Relaxed structures from a DFT study of gaseous Hf(OMe)4(CO); name: carbonyltetramethoxohafnium

They can include metastable forms and fragments. An ion may have rearranged or come apart. Learned potentials proposed many of the starting structures.

The neutral form of Hf(OMe)4(CO) (5 C, 12 H, 1 Hf and 5 O atoms, singlet), relaxed in ωB97X-D3(BJ):
23
pbc="F F F"
Hf -0.058 0.255 -0.156
C -0.856 0.882 2.991
O -0.614 0.783 1.626
H -1.94 0.937 3.197
H -0.451 0.007 3.535
H -0.384 1.788 3.412
C 3.219 -0.181 -0.265
O 1.869 0.136 -0.36
H 3.618 -0.508 -1.243
H 3.808 0.693 0.067
H 3.39 -0.999 0.461
C -1.634 -2.485 -1.223
O -0.966 -1.352 -0.768
H -2.729 -2.353 -1.157
H -1.362 -3.373 -0.621
H -1.378 -2.698 -2.276
C -0.976 2.767 -2.119
O -0.622 1.682 -1.324
H -1.687 2.461 -2.907
H -0.087 3.202 -2.611
H -1.455 3.559 -1.515
C 0.65 -2.061 1.464
O 0.645 -3.14 1.791

The cation of Hf(OMe)4(CO) (5 C, 12 H, 1 Hf and 5 O atoms, charge +1, doublet), relaxed in ωB97X-D3(BJ):
23
pbc="F F F"
Hf 0.177 -0.27 0.125
C -1.213 1.896 2.223
O -0.646 1.012 1.28
H -2.295 1.999 2.043
H -1.06 1.51 3.243
H -0.737 2.887 2.147
C 3.466 -0.236 -0.298
O 2.066 -0.226 -0.112
H 3.939 0.523 0.345
H 3.872 -1.228 -0.045
H 3.703 -0.015 -1.35
C -1.607 -2.822 -1.023
O -0.873 -1.721 -0.53
H -1.512 -2.874 -2.119
H -2.67 -2.718 -0.756
H -1.217 -3.757 -0.59
C -0.996 2.024 -1.937
O -0.226 0.91 -1.736
H -1.699 1.801 -2.771
H -0.33 2.796 -2.389
H -1.503 2.393 -1.034
C 0.588 -1.639 2.18
O 0.773 -2.245 3.103

The anion of Hf(OMe)4(CO) (5 C, 12 H, 1 Hf and 5 O atoms, charge -1, doublet), relaxed in ωB97X-D3(BJ):
23
pbc="F F F"
Hf 0.015 -0.26 -0.394
C -0.041 0.731 2.728
O 0.244 0.679 1.378
H -0.986 1.28 2.931
H -0.154 -0.279 3.174
H 0.763 1.251 3.292
C 2.985 0.763 -0.333
O 1.918 0.097 -0.921
H 3.847 0.081 -0.176
H 3.343 1.595 -0.975
H 2.715 1.192 0.653
C -0.905 -2.831 -2.224
O -0.388 -1.631 -1.784
H -1.837 -2.683 -2.811
H -1.153 -3.513 -1.384
H -0.187 -3.366 -2.881
C -1.705 2.357 -0.578
O -1.223 1.159 -1.09
H -1.492 3.202 -1.267
H -1.252 2.604 0.404
H -2.806 2.322 -0.439
C -0.679 -1.933 0.991
O -1.021 -2.816 1.705

The neutral form of Hf(OMe)3(CO) (4 C, 9 H, 1 Hf and 4 O atoms, doublet), relaxed in ωB97X-D3(BJ):
18
pbc="F F F"
Hf -0.373 -0.373 -0.167
C -0.725 2.568 -1.652
O -0.475 1.38 -0.964
H -1.586 2.453 -2.334
H 0.153 2.864 -2.252
H -0.952 3.387 -0.946
C -0.84 0.004 3.09
O -0.727 -0.217 1.715
H -1.62 -0.648 3.519
H 0.113 -0.216 3.602
H -1.112 1.054 3.296
C 2.603 -1.61 -0.933
O 1.306 -1.173 -0.65
H 3.104 -0.92 -1.634
H 2.576 -2.613 -1.393
H 3.206 -1.669 -0.011
C -1.91 -1.789 -0.922
O -2.741 -2.482 -1.363

The cation of Hf(OMe)3(CO) (4 C, 9 H, 1 Hf and 4 O atoms, charge +1, singlet), relaxed in ωB97X-D3(BJ):
18
pbc="F F F"
Hf -0.231 -0.203 -0.114
C -0.789 2.624 -1.725
O -0.632 1.366 -1.087
H -1.662 2.584 -2.393
H 0.11 2.856 -2.316
H -0.946 3.407 -0.969
C -0.818 -0.038 3.129
O -0.65 -0.178 1.727
H -1.684 -0.634 3.452
H 0.083 -0.397 3.65
H -0.992 1.019 3.379
C 2.63 -1.657 -0.886
O 1.351 -1.113 -0.601
H 3.182 -0.98 -1.554
H 2.507 -2.632 -1.381
H 3.193 -1.794 0.049
C -1.942 -1.761 -0.983
O -2.71 -2.468 -1.377

The anion of Hf(OMe)3(CO) (4 C, 9 H, 1 Hf and 4 O atoms, charge -1, triplet), relaxed in ωB97X-D3(BJ):
18
pbc="F F F"
Hf -0.023 -0.024 -0.009
C -0.818 2.601 -1.74
O -0.14 1.794 -0.841
H -1.658 2.067 -2.229
H -0.146 2.966 -2.544
H -1.242 3.497 -1.239
C -0.939 -0.158 3.097
O -0.21 0.195 1.973
H -1.773 -0.848 2.854
H -0.301 -0.664 3.851
H -1.38 0.734 3.59
C 2.51 -1.79 -0.972
O 1.806 -0.754 -0.38
H 3.183 -1.417 -1.773
H 1.837 -2.544 -1.43
H 3.148 -2.321 -0.233
C -1.499 -1.297 -0.768
O -2.354 -2.036 -1.208
